Relaxed structures: amorphous SiO2/HfO2 with an oxide layer of 75% W and 25% Te

Each slab has the added oxide between SiO2 below and HfO2 above. Learned potentials melted, quenched and relaxed it. DFT then relaxed only its middle, for up to 12 steps.

A slab (Hf24O118Si24Te2W6), relaxed in r2SCAN:
174
Lattice="10.5 0 0 0 10.5 0 0 0 31" pbc="T T F"
O 7.487 4.775 5.401
O 4.785 4.361 5.511
O 6.222 2.207 5.673
O 9.976 4.324 5.835
O 2.153 3.563 5.87
O 9.567 6.902 5.866
Si 6.265 3.812 5.959
O 1.538 8.068 6.086
O 0.274 1.742 6.16
Si 8.825 5.439 6.164
O 6.051 10.086 6.233
O 8.296 1.01 6.327
O 9.984 9.557 6.255
Si 0.625 3.317 6.405
Si 3.409 4.463 6.393
O 2.889 5.972 6.415
O 4.306 8.141 6.49
Si 10.488 8.053 6.604
Si 9.77 0.587 6.748
Si 6.728 1.001 6.657
Si 2.859 7.511 6.855
Si 5.507 8.925 7.236
O 6.395 3.799 7.58
O 8.242 5.737 7.65
O 6.797 7.999 7.674
O 3.838 4.085 7.927
O 0.604 3.731 7.959
O 6.477 1.127 8.285
O 0.049 7.833 8.256
O 9.853 0.628 8.355
O 2.609 7.785 8.439
Si 7.15 6.618 8.468
Si 5.287 4.387 8.589
O 4.895 9.647 8.555
O 5.663 5.964 8.656
Si 1.264 8.021 9.304
Si 0.921 3.387 9.54
O 1.337 1.776 9.563
Si 0.288 0.516 9.661
O 1.07 9.58 9.731
Si 6.419 0.942 9.865
O 2.075 4.447 9.935
O 7.653 6.918 9.978
Te 3.702 10.217 9.954
O 5.335 3.857 10.091
O 4.819 1.219 10.23
O 1.654 7.07 10.535
O 6.75 9.964 10.464
O 7.464 1.818 10.707
O 10.274 3.553 10.687
O 9.824 0.567 10.911
Si 2.21 5.595 11.079
O 4.459 9.043 11.218
Si 5.157 4.503 11.59
O 3.753 5.405 11.601
Si 7.427 6.773 11.604
Si 8.58 1.186 11.732
O 2.263 0.37 11.831
Si 5.969 9.492 11.831
O 6.415 5.505 11.871
O 1.047 5.371 12.148
O 8.938 6.645 12.19
O 6.678 8.103 12.245
Si 10.281 3.403 12.381
O 5.153 3.173 12.526
O 9.008 2.435 12.599
O 5.543 0.328 12.7
O 8.2 0.006 12.794
O 1.169 2.653 12.811
Si 10.246 6.032 12.998
W 1.865 0.951 13.421
Si 5.129 1.791 13.419
O 9.758 4.55 13.413
O 0.009 0.682 13.86
O 3.541 1.654 13.881
O 0.471 7.069 13.924
Si 9.063 10.473 14.216
O 2.09 9.849 14.299
O 6.058 1.958 14.689
O 9.415 9.066 14.835
Hf 0.84 8.54 15.209
O 8.271 0.892 15.292
O 9.093 5.794 15.897
O 6.327 9.566 15.858
O 1.616 1.909 16.007
W 6.564 0.715 16.163
O 2.092 7.498 16.378
O 4.641 1.05 16.552
O 3.826 3.765 16.579
Te 10.368 1.522 16.936
W 3.299 2.192 16.927
O 0.821 9.551 17.001
O 9.594 3.281 17.095
W 9.116 5.102 17.457
O 7.12 0.954 17.827
W 2.097 8.445 17.987
O 7.522 5.563 18.127
O 0.025 5.921 18.2
O 3.304 9.683 18.265
O 0.656 1.528 18.555
O 3.119 2.049 18.652
O 3.205 6.981 18.719
O 0.991 8.21 19.4
O 2.58 4.582 19.841
O 5.472 2 19.982
O 8.865 2.022 20.016
O 8.999 4.735 19.999
O 5.421 7.179 20.006
O 8.789 7.285 20.009
O 5.511 9.992 19.984
O 8.89 10.036 20.004
O 5.237 4.813 20.056
Hf 3.837 0.668 20.223
Hf 7.172 0.882 20.282
W 3.709 6.119 20.274
Hf 7.132 6.062 20.266
Hf 10.49 6.226 20.32
Hf 0.016 0.745 20.373
O 1.912 10.408 20.368
O 1.935 6.594 20.907
O 3.507 2.311 21.503
O 0.403 2.391 21.459
Hf 5.384 3.388 21.5
Hf 8.948 3.424 21.501
Hf 5.482 8.693 21.527
Hf 8.822 8.701 21.544
Hf 2.014 3.674 21.551
O 3.74 7.613 21.613
Hf 1.825 8.647 21.58
O 7.158 2.319 21.783
O 7.137 7.523 21.806
O 0.027 7.629 21.843
O 7.175 4.819 21.895
O 0.178 4.855 21.938
O 3.731 4.913 22.048
O 0.073 10.086 22.049
O 3.811 10.082 21.988
O 7.173 10.123 21.977
O 1.927 3.704 23.658
O 5.43 3.701 23.657
O 8.925 3.703 23.655
O 1.932 8.954 23.662
O 5.425 8.953 23.656
O 8.926 8.952 23.659
O 1.927 0.982 23.854
O 5.425 0.981 23.855
O 8.927 0.979 23.853
O 1.928 6.232 23.853
O 5.428 6.23 23.851
O 8.928 6.231 23.853
Hf 0.177 5.119 24.14
Hf 3.677 5.118 24.139
Hf 7.176 5.118 24.139
Hf 0.177 10.369 24.143
Hf 3.676 10.367 24.144
Hf 7.175 10.368 24.141
Hf 1.927 2.455 25.243
Hf 5.426 2.455 25.244
Hf 8.926 2.456 25.24
Hf 1.929 7.703 25.245
Hf 5.428 7.704 25.241
Hf 8.928 7.704 25.244
O 0.174 3.751 25.614
O 3.678 3.75 25.615
O 7.177 3.752 25.617
O 0.176 9 25.619
O 3.68 8.999 25.621
O 7.174 9.001 25.615
O 0.176 1.31 25.668
O 3.675 1.308 25.67
O 7.177 1.309 25.665
O 0.178 6.559 25.667
O 3.679 6.557 25.666
O 7.178 6.559 25.665

A slab (Hf24O118Si24Te2W6), relaxed in r2SCAN:
174
Lattice="10.5 0 0 0 10.5 0 0 0 31" pbc="T T F"
O 8.751 1.072 5.413
O 0.899 1.515 5.529
O 9.747 3.645 5.62
O 7.981 8.925 5.69
O 6.188 0.344 5.89
O 3.649 1.097 5.944
O 9.071 6.394 5.897
Si 9.928 2.061 6
Si 7.746 10.481 6.13
O 7.373 4.471 6.269
Si 8.949 4.845 6.402
Si 2.13 1.106 6.528
Si 8.864 7.868 6.572
Si 5.07 1.144 6.743
O 10.311 8.581 6.651
O 5.533 2.681 6.909
O 1.906 10.106 7.105
Si 6.373 3.944 7.42
O 9.815 1.931 7.629
O 8.029 0.079 7.736
O 2.064 2.247 7.661
O 5.334 5.141 7.76
Si 0.784 9.171 7.788
O 9.45 4.824 7.959
O 8.181 7.773 8.057
O 4.922 0.519 8.243
O 1.421 7.861 8.473
Si 9.256 0.728 8.568
O 7.304 3.575 8.713
O 10.433 10.126 8.8
O 3.167 4.187 8.91
Si 4.35 5.271 9.029
Si 2.384 2.801 9.125
O 3.718 6.763 9.108
Si 8.489 4.539 9.256
Si 8.229 7.442 9.615
Si 2.273 7.257 9.674
Si 4.609 0.808 9.799
O 7.802 5.911 9.761
O 3.245 1.671 9.904
O 8.726 1.234 9.981
O 1.088 3.054 10.027
O 5.177 5.025 10.421
O 1.646 5.943 10.392
O 9.658 7.764 10.43
O 5.773 1.702 10.481
O 9.245 3.97 10.537
O 7.413 8.449 10.63
O 4.497 9.965 10.713
O 2.242 8.42 10.798
Si 0.082 3.395 11.235
Si 8.893 1.153 11.589
Si 8.786 8.586 11.57
Si 1.974 5.425 11.899
O 10.172 2.038 12.008
Si 4.88 4.734 11.995
O 9.091 10.101 11.976
Si 6.015 1.895 12.076
O 3.274 4.503 12.056
O 0.693 4.499 12.265
Si 4.489 9.845 12.344
O 7.587 1.681 12.361
Si 2.01 8.383 12.401
O 5.603 3.386 12.501
O 2.245 6.776 12.778
O 5.168 0.733 12.867
O 8.621 7.712 12.936
O 5.296 8.559 12.929
O 3 9.55 12.923
O 5.331 5.948 12.964
O 0.561 8.643 13.046
Si 5.179 7.247 13.921
Te 10.214 7.129 14.115
O 8.671 5.944 14.768
Te 7.644 9.04 14.769
O 3.924 7.139 14.925
O 6.53 7.496 14.855
O 0.024 2.61 15.043
O 9.437 8.461 15.232
O 3.072 4.553 15.312
O 7.657 3.569 15.583
O 1.238 6.78 16.018
W 2.986 5.97 16.233
W 8.316 4.99 16.253
O 7.393 9.262 16.588
W 10.355 2.422 16.736
O 9.785 0.658 16.84
O 10.02 4.547 16.812
O 3.502 0.507 17.155
O 6.24 0.984 17.279
O 6.919 5.665 17.256
O 4.404 6.033 17.352
O 9.088 6.863 17.497
O 1.412 2.622 17.56
O 4.896 3.164 17.688
O 2.054 5.154 17.838
O 8.795 2.688 17.893
Hf 8.061 0.597 17.953
W 4.625 1.352 18.116
Hf 0.415 6.329 18.073
Hf 7.458 7.827 18.174
O 1.882 8.001 18.43
Hf 5.489 4.758 18.599
O 5.486 8.54 18.605
O 8.241 9.375 18.965
Hf 1.926 3.618 19.425
O 10.443 4.767 19.45
O 5.082 0.448 19.625
O 3.227 2.016 19.58
O 7.162 4.305 19.706
O 3.853 4.528 19.715
O 7.759 1.448 19.76
O 6.616 6.835 19.845
O 0.262 2.233 20.026
Hf 8.911 3.184 20.022
O 0.305 7.186 19.987
O 3.637 7.07 20.077
W 1.945 8.224 20.209
W 5.183 8.274 20.357
O 1.166 9.807 20.459
O 3.581 9.325 20.872
Hf 3.813 0.927 21.28
O 1.85 4.62 21.289
O 6.237 9.372 21.272
Hf 7.449 0.494 21.521
Hf 0.143 0.807 21.489
Hf 3.752 5.512 21.529
Hf 7.186 5.611 21.504
Hf 0.005 5.803 21.485
O 8.938 4.511 21.57
O 9.116 10.018 21.568
O 5.473 4.624 21.805
O 8.93 2.021 21.928
O 5.329 7.113 21.929
O 1.855 7.241 21.888
O 2.019 1.617 21.986
O 5.503 1.642 21.968
O 8.878 6.955 21.97
O 0.198 0.682 23.602
O 3.699 0.678 23.6
O 7.203 0.676 23.601
O 0.205 5.933 23.607
O 3.697 5.926 23.605
O 7.198 5.927 23.602
O 0.201 3.21 23.793
O 3.7 3.204 23.797
O 7.202 3.203 23.796
O 0.202 8.459 23.796
O 3.7 8.452 23.799
O 7.202 8.453 23.797
Hf 1.948 2.092 24.082
Hf 5.45 2.09 24.084
Hf 8.952 2.091 24.086
Hf 1.95 7.34 24.091
Hf 5.45 7.339 24.088
Hf 8.952 7.342 24.087
Hf 0.201 4.676 25.188
Hf 3.7 4.675 25.188
Hf 7.201 4.675 25.186
Hf 0.202 9.929 25.186
Hf 3.701 9.926 25.184
Hf 7.202 9.926 25.185
O 1.949 0.721 25.555
O 5.45 0.719 25.557
O 8.949 0.719 25.561
O 1.949 3.527 25.612
O 5.451 3.527 25.61
O 8.953 3.527 25.614
O 1.951 5.97 25.567
O 5.449 5.968 25.56
O 8.948 5.968 25.558
O 1.951 8.78 25.615
O 5.451 8.778 25.611
O 8.952 8.777 25.613

A slab (Hf24O118Si24Te2W6), relaxed in r2SCAN:
174
Lattice="10.5 0 0 0 10.5 0 0 0 31" pbc="T T F"
O 8.5 3.417 5.064
O 6.526 1.433 5.583
Si 7.221 2.867 5.984
O 3.839 0.305 6.152
O 5.876 3.805 6.197
Si 5.399 0.698 6.549
Si 9.366 3.855 6.454
O 9.153 5.465 6.606
O 0.466 3.497 6.674
O 6.089 9.77 6.817
O 1.533 9.385 7.004
Si 2.679 0.043 7.3
O 8.234 2.994 7.336
O 3.312 3.668 7.297
O 7.688 7.738 7.394
O 1.906 1.447 7.532
Si 4.943 3.433 7.508
Si 1.785 3.06 7.599
O 5.182 1.82 7.739
Si 8.811 6.591 7.727
O 10.291 7.312 7.919
Si 6.584 8.789 7.984
Si 1.046 8.331 8.182
O 2.461 7.602 8.626
O 5.242 8.067 8.607
O 3.459 9.999 8.646
O 5.672 4.279 8.687
O 8.081 5.749 8.925
O 7.314 9.8 9.033
O 1.367 3.552 9.095
Si 3.756 8.474 9.178
O 0.505 9.265 9.396
Si 6.93 4.816 9.586
O 7.758 3.554 10.19
Si 7.426 10.138 10.62
Si 1.667 3.417 10.676
O 6.244 5.612 10.833
O 3.889 8.239 10.76
O 6.901 1.157 10.875
Si 0.067 9.439 10.939
O 2.512 2.056 10.977
O 8.994 9.918 11.047
O 2.535 4.694 11.169
Si 7.388 2.588 11.42
O 6.308 9.258 11.432
O 0.283 3.419 11.522
O 0.238 7.971 11.585
O 1.136 10.459 11.645
Si 4.745 9.082 11.856
O 3.92 10.483 11.883
Si 2.508 0.779 11.984
O 6.284 3.455 12.304
O 8.65 2.181 12.352
Si 5.973 5.099 12.352
Si 2.818 5.168 12.699
Si 9.903 3.081 12.843
O 4.437 5.402 12.81
O 1.796 6.4 13.054
Si 0.487 7.395 13.082
O 4.703 8.257 13.24
O 7.036 5.824 13.341
O 2.563 1.292 13.527
O 9.201 4.353 13.482
O 9.563 6.815 13.571
O 2.463 3.953 13.707
O 0.327 2.393 13.97
Si 8.508 5.693 14.039
O 0.713 8.715 13.999
Si 1.913 2.561 14.313
Te 6.494 2.002 14.848
Si 4.458 8.251 14.836
O 8.049 1.06 15.122
O 2.91 8.231 15.257
O 5.179 9.565 15.428
O 7.079 3.643 15.506
O 5.047 6.9 15.625
O 8.408 5.677 15.658
Te 1.265 9.23 15.729
O 2.338 2.488 15.857
O 9.743 9.903 16.133
O 10.252 3.866 16.319
O 5.46 1.637 16.419
O 0.655 7.673 16.632
W 8.638 4.117 16.78
O 3.266 0.364 16.934
W 8.643 0.462 17.084
O 7.045 10.165 17.113
W 4.98 10.45 17.156
O 8.319 2.33 17.374
W 4.58 6.773 17.445
O 0.315 1.466 17.478
O 2.916 6.475 17.556
W 1.874 2.154 17.68
O 4.837 8.513 17.886
O 1.793 3.742 18.431
O 8.701 4.863 18.398
O 5.432 5.536 18.397
O 9.076 7.844 18.365
W 0.269 7.842 18.501
O 1.42 9.322 18.491
O 9.018 10.496 18.741
O 5.106 0.42 18.865
O 2.509 1.267 19.128
O 0.692 6.333 19.414
O 3.638 6.326 20.29
O 7.031 3.692 20.391
O 3.676 3.765 20.39
O 7.096 6.197 20.417
O 0.052 8.778 20.378
Hf 1.756 10.225 20.434
O 0.074 0.907 20.532
O 7.184 0.951 20.532
O 0.085 3.911 20.532
Hf 1.966 4.935 20.45
Hf 8.685 4.879 20.523
O 7.148 8.948 20.482
O 3.642 9.276 20.546
Hf 5.358 5.126 20.625
Hf 5.551 10.193 20.73
Hf 8.843 10.339 20.815
O 9.083 6.452 21.809
O 2.08 1.282 21.854
O 5.168 1.272 21.925
Hf 0.148 2.405 21.913
Hf 7.093 2.409 21.942
O 1.776 6.456 21.912
Hf 7.163 7.572 21.916
Hf 3.6 7.691 21.864
Hf 3.61 2.551 21.994
Hf 0.172 7.633 22.049
O 5.329 6.532 22.124
O 8.888 1.308 22.276
O 1.897 3.825 22.348
O 8.764 3.797 22.345
O 1.799 9.043 22.344
O 5.383 3.831 22.394
O 5.405 8.992 22.415
O 8.895 8.989 22.427
O 0.116 2.649 24.058
O 3.614 2.642 24.059
O 7.11 2.645 24.062
O 0.114 7.899 24.059
O 3.615 7.893 24.05
O 7.115 7.897 24.055
O 3.614 5.167 24.247
O 7.116 5.172 24.249
O 0.116 10.425 24.245
O 7.117 10.425 24.248
O 0.114 5.176 24.256
O 3.616 10.42 24.253
Hf 1.862 4.057 24.541
Hf 5.365 4.053 24.54
Hf 8.866 4.059 24.543
Hf 1.865 9.307 24.537
Hf 5.366 9.307 24.537
Hf 8.866 9.308 24.537
Hf 0.117 1.392 25.639
Hf 3.615 1.39 25.643
Hf 7.116 1.39 25.643
Hf 0.116 6.646 25.644
Hf 3.616 6.641 25.634
Hf 7.116 6.643 25.638
O 1.861 2.684 26.015
O 5.361 2.686 26.019
O 8.867 2.684 26.013
O 1.867 7.936 26.01
O 5.364 7.935 26.009
O 8.865 7.938 26.011
O 1.864 0.242 26.066
O 5.368 0.244 26.064
O 8.866 0.242 26.065
O 1.867 5.495 26.067
O 5.365 5.494 26.061
O 8.863 5.496 26.072

A slab (Hf24O118Si24Te2W6), relaxed in r2SCAN:
174
Lattice="10.5 0 0 0 10.5 0 0 0 31" pbc="T T F"
O 1.021 2.878 5.502
O 8.848 3.365 5.482
O 9.662 0.844 5.632
O 8.934 8.699 5.629
O 3.728 3.622 5.667
O 1.872 5.429 5.689
O 8.555 5.945 5.711
O 5.6 1.878 5.97
Si 10.038 2.383 6.022
O 6.349 4.383 5.964
Si 2.183 3.877 6.097
Si 7.954 4.515 6.228
O 3.03 7.819 6.316
Si 5.149 3.364 6.415
Si 9.135 7.288 6.431
Si 8.817 10.15 6.364
O 4.617 9.996 6.484
O 7.244 10.468 6.481
Si 1.817 6.752 6.644
O 0.26 7.228 6.608
Si 5.798 0.552 6.861
Si 4.233 8.568 7.151
O 5.679 7.827 7.346
O 10.024 2.492 7.65
O 2.139 3.711 7.718
O 8.171 4.303 7.843
O 8.223 7.359 7.79
O 9.385 9.998 7.865
O 4.959 3.397 8.043
O 2.187 6.271 8.155
O 5.723 0.973 8.443
Si 6.803 7.678 8.515
Si 9.48 3.697 8.591
O 0.044 4.913 8.694
O 3.749 8.803 8.665
O 1.15 9.013 8.663
Si 1.66 4.864 8.75
Si 10.202 9.527 9.146
Si 5.295 2.335 9.238
O 6.261 6.506 9.513
Si 2.454 8.812 9.589
O 7.074 8.943 9.556
O 9.511 8.343 10.046
O 10.348 0.297 10.144
O 9.298 3.145 10.082
O 6.506 2.911 10.16
O 2.177 4.587 10.232
O 4.068 2.094 10.298
O 2.334 7.497 10.518
O 2.585 10.048 10.61
Si 8.106 8.674 10.83
Si 6.1 6.563 11.138
O 4.688 7.164 11.648
Si 10.003 0.24 11.727
Si 9.501 3.211 11.683
Si 6.519 3.517 11.678
O 6.091 5.065 11.695
O 7.373 7.477 11.655
Si 1.855 4.508 11.817
O 8.592 9.884 11.838
Si 3.902 2.191 11.932
Si 3.095 7.25 11.931
O 0.258 4.201 12.049
Si 2.412 10.048 12.219
O 9.839 1.743 12.274
O 8.027 3.526 12.284
O 2.759 3.276 12.357
O 5.375 2.657 12.486
O 2.395 5.89 12.505
O 0.807 10.185 12.545
O 3.353 0.816 12.627
O 2.877 8.605 12.824
O 4.897 0.199 15.23
Te 0.993 1.721 15.188
O 0.23 3.645 15.3
O 2.27 0.185 15.481
O 7.343 9.438 15.588
O 7.383 1.816 15.79
O 7.456 5.519 15.877
O 2.109 5.83 16.099
W 6.406 0.189 16.23
O 10.058 1.031 16.306
O 1.962 2.547 16.59
O 3.304 8.367 16.577
W 1.197 4.409 16.744
W 3.537 10.087 16.703
O 5.398 7.034 17.014
Te 8.678 2.151 17.176
O 4.777 1.977 17.284
O 4.951 4.72 17.371
W 6.747 5.857 17.381
Hf 3.529 6.391 17.578
O 5.329 9.962 17.56
O 10.322 4.768 17.711
O 7.732 0.68 17.961
O 2.692 0.095 18.147
O 7.042 3.899 18.132
O 2.462 4.398 18.198
O 7.876 7.025 18.154
W 5.164 3.183 18.484
O 1.921 7.335 18.514
O 3.994 6.676 19.585
O 3.772 2.025 19.797
O 6.304 2.307 19.767
O 4.411 4.264 19.806
O 1.191 2.122 19.881
O 8.848 2.235 19.899
O 6.515 5.731 19.864
O 1.206 9.214 20.007
O 6.469 9.156 19.959
O 8.94 9.254 19.952
O 9.053 5.631 20.138
Hf 7.633 0.354 20.167
Hf 2.349 3.772 20.223
Hf 7.697 7.464 20.222
W 2.318 7.617 20.246
O 3.596 9.146 20.166
Hf 2.368 0.432 20.271
Hf 7.709 4.044 20.354
O 1.734 5.725 20.461
Hf 4.975 5.73 21.333
Hf 10.239 2.162 21.446
Hf 4.985 2.259 21.527
Hf 5.099 9.166 21.497
Hf 10.23 9.246 21.492
O 6.138 0.523 21.587
Hf 10.426 5.68 21.565
O 0.878 0.461 21.736
O 0.852 3.845 21.674
O 6.199 3.977 21.738
O 6.157 7.391 21.693
O 0.943 7.543 21.673
O 3.61 0.534 21.929
O 8.823 0.458 21.88
O 3.572 7.347 21.914
O 8.917 7.491 21.92
O 3.544 3.863 21.969
O 8.89 3.865 21.979
O 4.752 2.19 23.612
O 10 2.188 23.592
O 4.75 5.689 23.611
O 10 5.683 23.596
O 4.753 9.184 23.61
O 10 9.188 23.594
O 2.224 2.187 23.799
O 7.471 2.184 23.796
O 2.226 5.683 23.802
O 7.471 5.685 23.789
O 2.227 9.188 23.801
O 7.472 9.184 23.786
Hf 3.341 0.437 24.093
Hf 8.589 0.434 24.073
Hf 3.342 3.934 24.097
Hf 8.589 3.935 24.074
Hf 3.343 7.436 24.094
Hf 8.591 7.434 24.074
Hf 0.748 2.184 25.182
Hf 6.007 2.183 25.193
Hf 0.752 5.682 25.184
Hf 6.008 5.684 25.191
Hf 0.751 9.185 25.182
Hf 6.009 9.182 25.189
O 9.956 0.44 25.547
O 9.957 3.934 25.549
O 9.958 7.435 25.548
O 1.897 0.435 25.615
O 4.712 0.437 25.566
O 7.155 0.428 25.607
O 1.899 3.932 25.618
O 4.713 3.938 25.571
O 7.156 3.935 25.607
O 1.898 7.434 25.611
O 4.712 7.436 25.57
O 7.156 7.434 25.605

A slab (Hf24O118Si24Te2W6), relaxed in r2SCAN:
174
Lattice="10.5 0 0 0 10.5 0 0 0 31" pbc="T T F"
O 0.058 4.29 5.339
O 0.013 8.662 5.331
O 9.067 2.102 5.447
O 8.322 10.027 5.41
O 1.52 6.485 5.581
O 8.272 7.332 5.604
O 6.614 1.457 5.728
O 2.605 4.09 5.704
O 2.578 8.879 5.67
O 8.034 4.657 5.801
Si 9.26 3.594 6.008
Si 9.034 8.709 5.98
Si 8.101 0.973 6.083
Si 1.323 4.971 6.078
Si 1.286 8.006 6.059
O 4.821 10.1 6.094
O 4.25 2.17 6.188
O 4.728 7.453 6.225
O 4.949 4.838 6.526
Si 3.943 8.838 6.521
Si 5.319 1.043 6.584
Si 3.852 3.66 6.616
Si 8.076 6.075 6.608
Si 5.199 6.271 7.231
O 6.773 6.34 7.492
O 9.481 3.463 7.625
O 9.126 8.83 7.605
O 8.233 0.871 7.706
O 1.112 4.947 7.706
O 9.29 6.03 7.689
O 1.049 8.034 7.671
O 3.565 8.89 8.1
O 5.707 0.946 8.174
O 3.523 3.583 8.176
Si 10.117 4.784 8.329
Si 10.39 8.672 8.607
O 4.507 6.543 8.678
Si 7.152 0.854 8.925
O 1.491 1.993 8.953
Si 3.981 7.91 9.349
O 0.338 10.096 9.255
Si 2.748 2.949 9.437
O 7.368 2.186 9.841
O 9.924 7.695 9.773
O 9.925 4.759 9.886
O 7.478 10.133 9.935
Si 0.717 0.989 9.979
O 5.315 8.364 10.169
O 2.169 4.163 10.346
O 3.713 2.032 10.41
O 9.92 1.813 10.454
O 2.772 7.77 10.453
Si 8.472 2.231 11.034
O 1.678 0.708 11.278
Si 9.453 4.89 11.423
Si 9.658 7.691 11.353
O 3.992 10.029 11.424
Si 7.788 10.1 11.546
Si 3.268 0.956 11.558
O 8.436 3.681 11.727
O 8.813 6.35 11.699
Si 5.167 8.962 11.656
O 8.941 9.033 11.85
Si 1.867 4.506 11.9
Si 2.179 7.422 11.943
O 0.604 7.624 12.017
O 8.13 1.069 12.111
O 0.309 4.719 12.245
O 2.616 5.899 12.278
O 6.448 9.665 12.293
O 4.963 7.677 12.663
O 2.341 3.31 12.809
O 3.795 1.337 13.065
O 2.588 8.314 13.278
W 3.384 2.676 14.309
O 4.54 3.917 14.265
Te 4.064 7.772 14.346
O 4.541 9.474 14.832
O 0.933 0.562 14.899
O 1.742 3.167 15.238
O 10.195 5.13 15.217
O 3.841 1.853 15.867
O 6.91 8.842 16.139
Te 6.014 10.432 16.089
W 0.976 4.531 16.157
O 9.673 9.187 16.237
O 2.248 5.798 16.291
O 8.163 6.542 16.271
W 0.626 10.358 16.412
O 1.907 9.046 16.473
O 9.875 1.182 17.201
W 8.613 7.875 17.204
O 4.937 6.524 17.295
O 4.593 10.467 17.419
O 3.549 3.897 17.517
O 7.301 0.625 17.555
O 0.422 3.968 17.776
O 1.833 0.576 17.866
Hf 3.706 1.891 17.985
W 3.545 5.703 17.962
O 10.011 7.184 18.157
O 2.515 7.222 18.298
Hf 2.95 9.232 18.309
W 8.669 1.127 18.65
O 7.441 8.102 18.56
O 7.886 2.704 19.238
O 9.528 9.994 19.184
O 4.558 8.659 19.288
O 5.044 2.096 19.475
O 2.478 2.497 19.487
O 2.051 5.304 19.547
O 4.502 5.5 19.555
Hf 5.919 7.192 19.619
O 10.265 1.899 19.73
O 1.372 8.841 19.682
Hf 0.802 3.64 19.811
O 7.205 5.776 19.94
Hf 0.681 6.946 19.894
O 3.169 0.05 20.03
Hf 0.913 0.253 20.231
O 7.657 0.507 20.26
O 10.044 5.081 20.286
Hf 6.694 2.214 20.836
O 9.422 7.497 20.971
O 6.523 8.551 21.019
Hf 3.565 1.965 21.12
Hf 8.484 9.293 21.142
Hf 3.343 5.451 21.339
O 4.33 7.196 21.315
Hf 4.357 9.22 21.332
Hf 8.437 5.582 21.365
O 5.196 0.647 21.666
O 4.554 3.646 21.662
O 1.815 3.883 21.685
O 10.253 10.181 21.738
O 1.83 1.195 21.77
O 1.597 6.685 21.834
O 7.167 3.955 21.922
O 7.554 1.487 22.685
O 2.846 9.541 22.869
O 10.216 2.085 23.03
O 9.939 5.275 23.06
O 7.723 6.342 23.144
O 7.895 9.173 23.199
O 4.306 5.556 23.26
O 5.211 8.931 23.341
Hf 1.099 0.38 23.541
Hf 0.814 3.725 23.506
Hf 5.798 4.038 23.526
Hf 6.24 0.276 23.608
O 5.103 2.116 23.681
Hf 0.706 6.987 23.763
O 0.248 8.956 23.877
O 2.127 2.276 24.032
Hf 6.377 7.46 24.288
Hf 8.797 1.961 24.451
O 1.742 5.182 24.512
O 7.431 3.456 24.573
Hf 8.586 5.269 24.668
Hf 3.586 9.096 24.744
Hf 8.97 9.24 24.91
O 6.308 5.532 24.975
O 2.289 7.51 24.97
O 7.62 0.418 25.117
O 10.118 0.512 25.062
Hf 3.713 1.867 25.114
O 9.894 3.65 25.094
Hf 3.596 5.769 25.075
O 4.904 0.177 25.234
O 9.669 6.929 25.154
O 2.391 0.158 25.274
O 4.674 7.482 25.508
O 4.043 3.817 25.589
O 7.436 8.218 25.681
